Relaxed structures from a DFT study of interstitial H near the interface of monoclinic HfO2(001) on amorphous SiO2

They can include metastable forms and reference structures, such as a clean host or a free molecule. Learned potentials proposed many of the starting structures, and made any amorphous part.

A periodic cell (HHf50O178Si39, net moment 1 μB), relaxed in HSE06:
268
Lattice="11.4649 0 0 0.1224 11.5557 0 0 0 26.6217" pbc="T T T"
O 10.499 1.839 0.126
O 0.529 4.083 0.067
O 2.881 8.644 0.102
O 7.941 8.828 0.11
O 3.45 11.323 0.101
O 1.183 6.737 0.223
O 6.161 4.15 0.321
O 2.779 2.297 0.521
O 9.631 5.304 0.527
O 0.591 9.31 0.52
O 7.457 0.261 0.632
Hf 5.692 11.405 0.681
O 5.456 7.017 0.765
Hf 3.547 6.782 0.954
Hf 10 9.017 0.985
Hf 0.786 2.234 1.237
Hf 7.761 4.488 1.261
Hf 9.125 0.791 1.421
Hf 4.728 3.193 1.4
Hf 0.127 5.589 1.594
Hf 2.407 10.1 1.563
Hf 6.82 7.993 1.685
O 1.195 0.316 1.791
O 8.313 2.687 1.829
O 3.617 4.904 1.768
O 5.851 9.732 1.893
O 10.63 7.356 2.017
O 5.47 1.45 2.373
O 10.128 10.691 2.413
O 7.743 6.168 2.474
O 0.906 3.778 2.555
O 3.284 8.355 2.577
O 8.616 8.669 2.727
O 10.823 1.745 2.752
O 6.302 4.019 2.837
O 1.673 6.269 2.833
O 3.854 10.962 2.795
O 3.541 2.853 3.234
O 10.322 5.115 3.235
O 8.143 0.558 3.295
O 1.248 9.737 3.28
O 5.887 7.582 3.498
Hf 0.215 0 3.665
Hf 7.145 2.292 3.698
Hf 2.62 4.619 3.704
Hf 9.493 6.969 3.719
Hf 4.835 9.349 3.754
Hf 3.971 1.054 4.039
Hf 1.769 7.931 4.139
Hf 8.666 10.3 4.109
Hf 10.858 3.354 4.167
Hf 6.315 5.69 4.185
O 1.937 0.79 4.421
O 8.855 3.038 4.519
O 4.321 5.39 4.489
O 6.654 10.031 4.466
O 11.226 7.557 4.576
O 5.862 1.317 5.044
O 1.306 3.639 5.111
O 8.217 5.932 5.127
O 10.545 10.555 5.057
O 3.643 8.252 5.167
O 11.155 1.468 5.347
O 6.606 3.779 5.396
O 2.068 6.077 5.423
O 8.954 8.385 5.38
O 4.379 10.722 5.357
O 3.596 2.047 5.909
O 1.363 8.971 5.927
O 8.281 11.299 5.933
O 10.498 4.385 5.965
O 5.957 6.593 6.058
Hf 1.595 1.739 6.293
Hf 10.854 8.62 6.35
Hf 6.283 10.961 6.302
Hf 8.482 4.056 6.356
Hf 3.929 6.357 6.384
Hf 9.905 0.419 6.721
Hf 5.318 2.752 6.726
Hf 0.774 5.065 6.797
Hf 7.701 7.348 6.8
Hf 3.107 9.655 6.752
O 2.137 11.445 7.049
O 8.971 2.236 7.142
O 4.367 4.533 7.149
O 6.716 9.123 7.11
O 11.317 6.856 7.245
O 6.207 1.049 7.666
O 1.651 3.354 7.721
O 10.878 10.277 7.652
O 8.572 5.654 7.779
O 4 7.958 7.774
O 4.786 10.517 7.938
O 0.105 1.288 7.957
O 7.022 3.623 8.001
O 2.45 5.914 8.047
O 9.355 8.191 8.039
O 8.827 0.08 8.526
O 4.28 2.43 8.544
O 2.009 9.3 8.514
O 11.156 4.706 8.625
O 6.667 7.033 8.686
Hf 7.912 1.87 8.909
Hf 5.668 8.805 8.947
Hf 1.089 11.111 8.882
Hf 3.324 4.205 8.98
Hf 10.232 6.51 9.075
Hf 4.702 0.595 9.292
Hf 0.159 2.892 9.382
Hf 7.1 5.204 9.444
Hf 9.379 9.829 9.366
Hf 2.491 7.552 9.461
O 2.707 0.256 9.672
O 7.392 9.535 9.735
O 9.638 2.436 9.877
O 5.095 4.891 9.868
O 0.529 7.099 9.93
O 11.257 10.132 10.208
O 6.587 0.841 10.26
O 2.021 3.178 10.312
O 8.963 5.376 10.405
O 4.426 7.736 10.396
O 7.338 3.289 10.538
O 5.139 10.226 10.519
O 0.466 0.99 10.555
O 2.834 5.598 10.642
O 9.695 7.912 10.735
O 4.318 1.619 11.073
O 2.111 8.829 11.114
O 8.97 10.947 11.143
O 11.253 3.867 11.26
Hf 2.321 1.207 11.532
O 6.715 6.115 11.521
Hf 9.217 3.622 11.594
Hf 4.71 5.92 11.632
Hf 7.063 10.454 11.609
Hf 0.116 8.245 11.717
Hf 6.129 2.196 11.8
Hf 10.756 11.528 11.838
Hf 3.853 9.462 11.904
Hf 1.554 4.588 12.037
O 3.021 11.136 12.348
Hf 8.412 7.026 12.39
O 7.524 8.753 12.38
O 5.01 3.854 12.494
O 1.463 6.866 12.579
O 11.015 9.831 12.714
O 9.634 1.645 12.802
O 7.203 0.667 12.883
O 2.542 2.887 12.852
O 7.613 3.066 13.046
O 4.005 7.701 13.002
O 9.349 4.937 13.095
O 5.455 10.504 13.091
O 0.688 0.645 13.16
O 10.484 7.062 13.179
O 3.287 5.383 13.277
Si 3.997 3.105 13.547
O 4.779 1.598 13.603
Si 8.246 1.7 13.65
Si 2.717 6.875 13.594
O 0.471 4.772 13.658
Si 10.586 5.575 13.942
Si 5.029 0.05 14.238
O 1.6 9.814 14.273
O 8.074 6.922 14.368
Si 0.819 11.27 14.472
O 3.898 3.514 15.061
O 2.305 7.398 15.07
O 10.779 11.004 15.066
O 3.917 11.055 15.077
O 8.194 1.676 15.272
O 6.131 0.247 15.389
O 10.414 5.376 15.543
Si 1.614 8.79 15.54
O 8.963 9.09 15.581
O 1.502 0.394 15.724
Si 8.222 7.644 15.781
O 11.535 8.634 15.962
Si 10.354 9.757 16.021
Si 6.888 1.381 16.238
Si 2.894 11.118 16.306
O 5.998 2.733 16.447
O 6.761 7.839 16.421
Si 4.605 3.578 16.496
O 2.456 9.589 16.682
O 4.769 5.152 16.791
O 9.014 6.86 16.988
Si 10.249 5.83 17.081
O 3.527 2.96 17.515
O 10.247 10.309 17.518
O 3.404 0.315 17.572
O 0.132 6.563 17.59
O 7.209 0.764 17.694
O 4.568 7.702 17.664
Si 6.082 8.297 17.794
Si 4.183 6.145 17.934
O 6.332 9.88 17.885
O 2.602 5.995 18.114
O 10.022 4.654 18.216
Si 3.077 1.685 18.377
O 1.505 1.708 18.709
Si 7.042 11.071 18.715
Si 1.191 6.365 18.784
Si 10.072 10.581 19.083
O 6.649 7.662 19.188
O 4.936 5.657 19.275
O 8.476 10.688 19.378
O 10.748 0.371 19.456
O 1.331 7.711 19.646
O 3.984 1.724 19.693
Si 10.709 4.368 19.689
O 0.647 5.177 19.732
Si 0.392 1.463 19.861
O 10.756 9.384 19.939
O 5.958 11.382 19.866
O 11.025 2.827 20.008
Si 6.126 6.405 20.057
O 7.35 5.399 20.297
Si 0.738 8.919 20.508
O 1.829 10.125 20.457
Si 4.828 0.778 20.682
O 9.774 4.853 20.919
O 1.195 0.995 21.21
O 5.835 1.701 21.522
Si 8.3 4.975 21.532
O 5.473 6.805 21.494
O 3.816 11.536 21.55
Si 2.214 11.234 21.587
O 5.234 4.185 22.008
O 7.752 3.553 22.138
O 0.572 8.493 22.066
Si 6.248 2.981 22.384
Si 5.032 5.69 22.58
O 8.228 6.15 22.663
O 1.757 10.606 23.029
O 3.535 5.811 23.107
H 9.864 7.715 23.241
Si 0.78 9.344 23.424
O 6.058 2.459 23.913
O 5.977 5.839 23.883
Si 7.379 6.598 23.985
O 10.829 9.863 23.976
O 7.105 8.162 24.251
O 10.105 0.718 24.36
O 11.235 2.983 24.433
O 1.711 4.662 24.375
O 8.303 10.382 24.495
O 3.528 1.427 24.6
Si 3.219 5.166 24.568
O 1.348 8.405 24.607
O 10.72 5.498 24.771
Si 9.816 10.772 24.819
Si 4.806 2.424 24.91
O 4.144 3.883 24.94
Si 0.335 4.353 25.08
Si 11.088 1.615 25.226
O 8.155 6.027 25.289
Si 7.282 9.401 25.295
O 1.125 1.072 25.685
O 3.446 6.212 25.716
O 5.96 10.2 25.716
Si 9.687 6.215 25.776
Si 2.761 1.092 25.99
O 10.151 7.717 26.025
Si 1.383 8.216 26.205
O 5.209 1.826 26.381
O 9.971 10.765 26.436

A periodic cell (HHf50O178Si39, charge -1), relaxed in HSE06:
268
Lattice="11.4649 0 0 0.1224 11.5557 0 0 0 26.6217" pbc="T T T"
O 0.664 4.058 0.01
O 7.999 8.732 0.028
O 2.683 8.619 0.105
O 3.425 11.315 0.058
O 10.511 1.859 0.155
O 6.246 4.172 0.319
O 1.126 6.731 0.279
O 2.81 2.29 0.499
O 9.672 4.951 0.643
O 7.46 0.193 0.704
O 0.527 9.387 0.673
Hf 5.679 11.395 0.737
O 5.272 7.108 0.782
Hf 3.32 6.787 0.986
Hf 9.943 9.072 1.022
Hf 0.817 2.256 1.228
Hf 7.873 4.457 1.289
Hf 9.129 0.799 1.442
Hf 4.798 3.241 1.387
Hf 11.379 5.522 1.464
Hf 2.386 10.099 1.524
Hf 6.759 7.926 1.616
O 1.2 0.34 1.788
O 3.638 4.888 1.778
O 8.267 2.616 1.887
O 10.47 7.32 1.918
O 5.891 9.706 1.899
O 5.49 1.465 2.386
O 10.125 10.681 2.414
O 0.853 3.807 2.533
O 7.724 6.165 2.46
O 3.278 8.41 2.574
O 8.559 8.701 2.723
O 3.908 10.992 2.733
O 10.823 1.749 2.759
O 1.727 6.314 2.776
O 6.277 4.005 2.865
O 3.51 2.845 3.211
O 8.163 0.551 3.341
O 10.341 5.163 3.327
O 1.275 9.773 3.308
O 5.883 7.572 3.481
Hf 2.599 4.637 3.642
Hf 0.221 0.01 3.658
Hf 7.134 2.28 3.707
Hf 9.456 6.984 3.698
Hf 4.835 9.348 3.723
Hf 3.965 1.066 4.009
Hf 1.766 7.934 4.103
Hf 8.645 10.289 4.114
Hf 10.852 3.365 4.157
Hf 6.289 5.684 4.166
O 1.937 0.795 4.418
O 8.847 3.06 4.518
O 4.296 5.386 4.49
O 11.201 7.634 4.504
O 6.639 10.036 4.477
O 5.844 1.303 5.056
O 1.296 3.64 5.099
O 8.191 5.934 5.122
O 10.534 10.558 5.058
O 3.64 8.243 5.155
O 11.15 1.466 5.349
O 4.354 10.716 5.336
O 6.592 3.771 5.407
O 2.034 6.088 5.403
O 8.932 8.384 5.378
O 3.589 2.053 5.906
O 1.359 8.954 5.934
O 10.491 4.36 5.993
O 8.267 11.28 5.962
O 5.937 6.593 6.054
Hf 1.59 1.749 6.274
Hf 8.473 4.06 6.343
Hf 10.847 8.634 6.317
Hf 6.26 10.97 6.289
Hf 3.907 6.363 6.355
Hf 9.896 0.42 6.707
Hf 5.303 2.755 6.717
Hf 3.096 9.657 6.725
Hf 0.766 5.067 6.771
Hf 7.682 7.349 6.781
O 2.124 11.45 7.04
O 8.95 2.232 7.132
O 4.352 4.539 7.146
O 6.693 9.121 7.102
O 11.284 6.852 7.205
O 10.872 10.281 7.647
O 6.199 1.058 7.672
O 1.645 3.363 7.718
O 8.562 5.663 7.776
O 3.989 7.966 7.765
O 4.774 10.53 7.928
O 0.097 1.299 7.955
O 7.017 3.633 8.003
O 2.435 5.929 8.029
O 9.343 8.201 8.029
O 8.835 0.094 8.536
O 4.271 2.439 8.549
O 2.009 9.315 8.509
O 11.158 4.722 8.63
O 6.657 7.041 8.685
Hf 7.906 1.876 8.897
Hf 5.66 8.813 8.926
Hf 1.085 11.121 8.865
Hf 3.313 4.217 8.959
Hf 10.224 6.521 9.046
Hf 4.699 0.603 9.282
Hf 9.375 9.835 9.347
Hf 0.155 2.902 9.367
Hf 7.097 5.211 9.427
Hf 2.487 7.565 9.432
O 2.701 0.267 9.67
O 7.385 9.55 9.722
O 9.633 2.456 9.868
O 5.089 4.904 9.855
O 0.519 7.13 9.898
O 11.252 10.139 10.202
O 6.583 0.847 10.258
O 2.017 3.184 10.312
O 8.955 5.395 10.407
O 4.417 7.743 10.387
O 0.461 1.001 10.549
O 7.333 3.299 10.535
O 5.132 10.235 10.507
O 2.822 5.608 10.62
O 9.685 7.926 10.722
O 4.317 1.621 11.076
O 2.106 8.848 11.098
O 8.966 10.952 11.142
O 11.249 3.877 11.255
Hf 2.318 1.22 11.523
O 6.708 6.128 11.517
Hf 9.216 3.639 11.581
Hf 4.705 5.937 11.604
Hf 7.058 10.463 11.592
Hf 0.112 8.266 11.687
Hf 6.128 2.206 11.788
Hf 10.751 11.538 11.822
Hf 3.842 9.478 11.887
Hf 1.557 4.595 12.015
Hf 8.41 7.037 12.363
O 7.518 8.761 12.367
O 3.015 11.151 12.351
O 5.008 3.864 12.473
O 1.456 6.884 12.552
O 11.019 9.846 12.708
O 9.631 1.655 12.792
O 7.198 0.678 12.878
O 2.543 2.9 12.858
O 7.61 3.078 13.043
O 3.995 7.729 12.996
O 9.354 4.944 13.095
O 5.452 10.519 13.079
O 0.679 0.66 13.155
O 3.285 5.404 13.247
O 10.482 7.079 13.153
Si 4.004 3.126 13.536
O 4.773 1.613 13.614
Si 8.244 1.71 13.636
O 0.482 4.79 13.642
Si 2.708 6.892 13.566
Si 10.598 5.597 13.918
Si 5.025 0.06 14.228
O 1.596 9.821 14.26
O 8.069 6.934 14.352
Si 0.811 11.275 14.457
O 3.956 3.587 15.039
O 2.289 7.398 15.049
O 3.918 11.05 15.069
O 10.773 11.011 15.059
O 8.197 1.677 15.26
O 6.126 0.252 15.384
O 10.451 5.428 15.525
Si 1.602 8.789 15.519
O 8.948 9.098 15.582
O 1.5 0.393 15.713
Si 8.209 7.647 15.767
O 11.521 8.633 15.932
Si 10.345 9.761 16.006
Si 6.896 1.378 16.227
Si 2.888 11.11 16.291
O 6.752 7.828 16.42
O 6.012 2.733 16.455
Si 4.627 3.59 16.492
O 2.442 9.582 16.667
O 4.802 5.148 16.859
O 8.998 6.859 16.974
Si 10.256 5.86 17.061
O 3.517 2.944 17.456
O 10.255 10.308 17.507
O 3.403 0.297 17.561
O 0.099 6.631 17.62
O 7.232 0.751 17.677
O 4.565 7.71 17.666
Si 6.087 8.282 17.802
O 6.365 9.861 17.895
Si 4.162 6.162 17.955
O 2.573 6.023 18.059
O 10.053 4.647 18.158
Si 3.089 1.682 18.345
O 1.52 1.716 18.682
Si 7.066 11.067 18.708
Si 1.186 6.397 18.78
Si 10.095 10.585 19.072
O 6.632 7.632 19.199
O 4.833 5.711 19.349
O 10.769 0.379 19.434
O 8.501 10.692 19.377
O 4.019 1.744 19.645
Si 10.722 4.372 19.639
O 0.657 5.184 19.705
O 1.363 7.72 19.671
Si 0.41 1.475 19.837
O 5.977 11.391 19.847
O 10.791 9.395 19.923
O 11.037 2.835 19.971
Si 6.097 6.385 20.084
O 7.294 5.319 20.225
O 1.862 10.156 20.441
Si 0.772 8.948 20.514
Si 4.862 0.812 20.651
O 9.761 4.868 20.836
O 1.218 1.025 21.183
O 3.724 0.029 21.523
O 5.884 1.739 21.463
Si 8.289 4.982 21.456
O 5.547 6.78 21.561
Si 2.247 11.272 21.569
O 7.798 3.571 22.134
O 5.284 4.178 22.089
O 0.597 8.558 22.073
Si 6.308 2.966 22.4
O 8.23 6.234 22.494
Si 5.142 5.68 22.686
O 1.803 10.664 23.013
O 3.654 5.835 23.217
Si 0.797 9.43 23.427
H 10.098 7.585 23.5
O 6.137 2.355 23.896
O 6.167 5.802 23.94
Si 7.506 6.686 23.9
O 10.841 10.009 23.907
O 7.06 8.219 24.161
O 1.872 4.363 24.295
O 10.04 0.806 24.386
O 11.127 3.07 24.442
O 8.309 10.389 24.48
O 3.581 1.43 24.598
Si 3.287 5.06 24.604
O 1.323 8.508 24.626
O 11.12 5.662 24.684
Si 10.113 6.897 24.788
Si 9.806 10.839 24.812
Si 4.897 2.37 24.922
O 4.328 3.866 24.948
Si 0.465 4.341 25.041
O 8.591 6.346 25.057
Si 11.054 1.691 25.236
Si 7.283 9.402 25.271
O 1.119 1.143 25.625
O 3.332 6.067 25.793
O 5.981 10.189 25.755
O 10.621 7.947 25.924
Si 2.759 1.105 25.963
Si 1.089 8.23 26.234
O 5.284 1.799 26.396
O 9.953 10.799 26.424

A periodic cell (HHf50O178Si39, charge -1), relaxed in HSE06:
268
Lattice="11.4649 0 0 0.1224 11.5557 0 0 0 26.6217" pbc="T T T"
O 0.591 4.089 0.031
O 10.526 1.859 0.089
O 2.886 8.668 0.091
O 7.964 8.861 0.132
O 3.463 11.325 0.1
O 1.223 6.768 0.234
O 6.073 4.147 0.282
O 2.778 2.298 0.491
O 9.739 5.353 0.534
O 0.608 9.358 0.516
O 7.462 0.303 0.615
Hf 5.701 11.422 0.669
O 5.424 7.033 0.824
Hf 3.503 6.788 0.965
Hf 10.011 9.046 0.991
Hf 7.751 4.596 1.072
Hf 0.799 2.278 1.214
Hf 9.122 0.864 1.393
Hf 4.714 3.212 1.382
Hf 0.094 5.626 1.545
Hf 2.414 10.126 1.552
O 8.306 2.781 1.744
Hf 6.826 8.01 1.668
O 1.206 0.353 1.786
O 3.587 4.905 1.765
O 5.862 9.758 1.894
O 10.687 7.425 2.072
O 5.474 1.483 2.369
O 7.76 6.191 2.417
O 10.127 10.758 2.41
O 0.899 3.823 2.532
O 3.29 8.402 2.575
O 10.826 1.793 2.731
O 8.623 8.709 2.731
O 6.28 4.074 2.793
O 1.705 6.316 2.82
O 3.862 10.995 2.791
O 3.519 2.869 3.235
O 8.146 0.626 3.268
O 10.353 5.17 3.253
O 1.243 9.769 3.273
O 5.925 7.623 3.512
Hf 0.215 0.037 3.639
Hf 7.14 2.366 3.636
Hf 2.617 4.653 3.68
Hf 9.509 7.009 3.706
Hf 4.846 9.377 3.737
Hf 3.98 1.085 4.024
Hf 10.859 3.398 4.137
Hf 6.324 5.711 4.139
Hf 1.768 7.961 4.12
Hf 8.671 10.359 4.076
O 1.941 0.812 4.419
O 6.663 10.085 4.448
O 8.857 3.087 4.489
O 4.324 5.431 4.467
O 11.234 7.578 4.6
O 5.871 1.365 5.026
O 10.546 10.585 5.046
O 1.303 3.665 5.1
O 8.216 5.961 5.105
O 3.645 8.277 5.157
O 11.153 1.497 5.331
O 6.605 3.817 5.367
O 2.069 6.101 5.417
O 8.958 8.418 5.377
O 4.387 10.746 5.35
O 3.6 2.069 5.907
O 1.368 9.004 5.924
O 8.288 11.338 5.916
O 10.5 4.411 5.961
O 5.962 6.613 6.046
Hf 1.597 1.766 6.268
Hf 8.486 4.088 6.321
Hf 10.856 8.649 6.339
Hf 6.292 10.997 6.277
Hf 3.939 6.385 6.356
Hf 9.912 0.449 6.696
Hf 5.326 2.78 6.696
Hf 3.111 9.683 6.733
Hf 0.777 5.093 6.776
Hf 7.701 7.375 6.768
O 2.141 11.474 7.044
O 8.971 2.265 7.122
O 4.365 4.556 7.13
O 6.717 9.153 7.092
O 11.322 6.883 7.244
O 10.882 10.312 7.646
O 6.214 1.081 7.65
O 1.655 3.383 7.711
O 8.575 5.685 7.76
O 4.005 7.987 7.761
O 0.108 1.317 7.946
O 4.792 10.548 7.927
O 7.024 3.654 7.978
O 2.455 5.943 8.035
O 9.36 8.219 8.033
O 8.826 0.106 8.51
O 4.29 2.457 8.534
O 2.016 9.328 8.508
O 11.159 4.73 8.618
O 6.67 7.06 8.673
Hf 7.912 1.896 8.881
Hf 5.671 8.831 8.921
Hf 1.093 11.137 8.865
Hf 3.325 4.228 8.954
Hf 10.235 6.535 9.056
Hf 4.707 0.621 9.271
Hf 9.383 9.86 9.343
Hf 0.165 2.916 9.363
Hf 7.105 5.23 9.414
Hf 2.492 7.575 9.437
O 2.712 0.281 9.664
O 7.398 9.555 9.721
O 5.101 4.917 9.848
O 9.641 2.457 9.86
O 0.531 7.125 9.917
O 6.59 0.86 10.242
O 11.259 10.152 10.198
O 2.026 3.196 10.304
O 8.961 5.392 10.388
O 4.426 7.755 10.383
O 0.471 1.011 10.549
O 7.337 3.309 10.519
O 5.142 10.244 10.502
O 2.836 5.615 10.623
O 9.698 7.924 10.732
O 4.323 1.632 11.067
O 2.11 8.849 11.104
O 8.973 10.969 11.131
O 11.256 3.885 11.247
Hf 2.329 1.225 11.52
O 6.718 6.139 11.509
Hf 9.218 3.641 11.568
Hf 4.714 5.941 11.605
Hf 7.066 10.469 11.588
Hf 0.117 8.262 11.702
Hf 6.135 2.213 11.78
Hf 10.76 11.545 11.824
Hf 3.853 9.479 11.883
Hf 1.562 4.601 12.015
O 3.019 11.152 12.341
Hf 8.414 7.042 12.375
O 7.532 8.773 12.372
O 5.016 3.868 12.475
O 1.463 6.878 12.556
O 11.013 9.848 12.706
O 9.636 1.656 12.793
O 7.201 0.683 12.867
O 2.55 2.903 12.851
O 7.618 3.081 13.032
O 4.002 7.725 12.991
O 9.356 4.952 13.071
O 5.456 10.518 13.067
O 0.682 0.649 13.164
O 3.294 5.399 13.249
O 10.487 7.08 13.179
Si 4.009 3.127 13.537
O 4.779 1.613 13.605
Si 8.246 1.712 13.634
O 0.482 4.788 13.641
Si 2.718 6.887 13.57
Si 10.592 5.584 13.923
Si 5.028 0.057 14.218
O 1.591 9.801 14.261
O 8.056 6.913 14.354
Si 0.812 11.259 14.463
O 3.942 3.569 15.046
O 2.298 7.384 15.052
O 3.917 11.047 15.053
O 10.779 10.994 15.074
O 8.188 1.674 15.258
O 6.133 0.231 15.371
O 10.408 5.36 15.52
Si 1.609 8.773 15.527
O 8.959 9.075 15.542
O 1.505 0.372 15.718
Si 8.219 7.632 15.767
O 11.532 8.62 15.958
Si 10.343 9.736 16.009
Si 6.889 1.357 16.227
Si 2.9 11.093 16.286
O 6.77 7.826 16.432
O 5.992 2.701 16.454
Si 4.609 3.56 16.503
O 2.465 9.564 16.662
O 4.801 5.111 16.876
O 9.035 6.862 16.967
Si 10.255 5.812 17.06
O 3.497 2.913 17.467
O 10.2 10.26 17.511
O 3.417 0.275 17.557
O 0.156 6.518 17.564
O 7.214 0.727 17.676
O 4.585 7.667 17.695
Si 6.098 8.261 17.819
O 6.316 9.851 17.908
Si 4.204 6.117 18.004
O 2.619 5.962 18.146
O 10.008 4.637 18.188
Si 3.057 1.646 18.347
O 1.482 1.642 18.658
Si 7.024 11.055 18.717
Si 1.189 6.315 18.782
Si 10.041 10.528 19.079
O 6.687 7.622 19.196
O 10.735 0.307 19.435
O 4.937 5.668 19.362
O 8.451 10.662 19.388
O 3.943 1.708 19.675
Si 10.691 4.32 19.66
O 0.639 5.112 19.704
O 1.291 7.655 19.655
Si 0.372 1.411 19.818
O 10.999 2.769 19.931
O 10.709 9.32 19.928
O 5.943 11.403 19.857
Si 6.173 6.386 20.115
O 7.385 5.355 20.309
O 1.77 10.074 20.441
Si 0.688 8.862 20.512
Si 4.777 0.761 20.675
O 9.78 4.773 20.906
O 1.171 0.961 21.172
Si 8.308 4.859 21.549
O 3.768 11.478 21.505
O 5.722 1.688 21.561
O 5.592 6.824 21.561
Si 2.167 11.188 21.562
O 7.777 3.383 22.044
O 5.323 4.224 22.058
O 0.517 8.447 22.069
Si 6.252 2.948 22.392
Si 5.174 5.726 22.685
O 8.232 5.913 22.756
O 1.699 10.578 23.003
O 3.643 5.861 23.136
Si 0.729 9.313 23.419
O 6.082 2.442 23.929
O 6.093 5.825 23.986
O 10.773 9.816 23.965
Si 7.574 6.523 24.178
O 10.126 0.703 24.336
O 1.702 4.764 24.325
H 9.116 7.065 24.334
O 11.322 2.96 24.398
O 7.057 8.08 24.382
O 8.284 10.368 24.488
O 3.541 1.398 24.58
Si 3.234 5.186 24.553
O 1.331 8.407 24.606
O 10.672 5.441 24.77
Si 9.796 10.768 24.811
Si 4.805 2.416 24.9
O 4.102 3.853 24.888
Si 0.35 4.364 25.051
Si 11.123 1.6 25.196
Si 7.275 9.38 25.306
O 1.141 1.024 25.657
O 7.98 5.79 25.678
O 3.471 6.182 25.744
Si 9.611 6.274 25.685
O 5.966 10.207 25.728
Si 2.77 1.082 25.973
O 10.218 7.708 26.142
Si 1.381 8.246 26.208
O 5.194 1.815 26.372
O 9.967 10.789 26.424
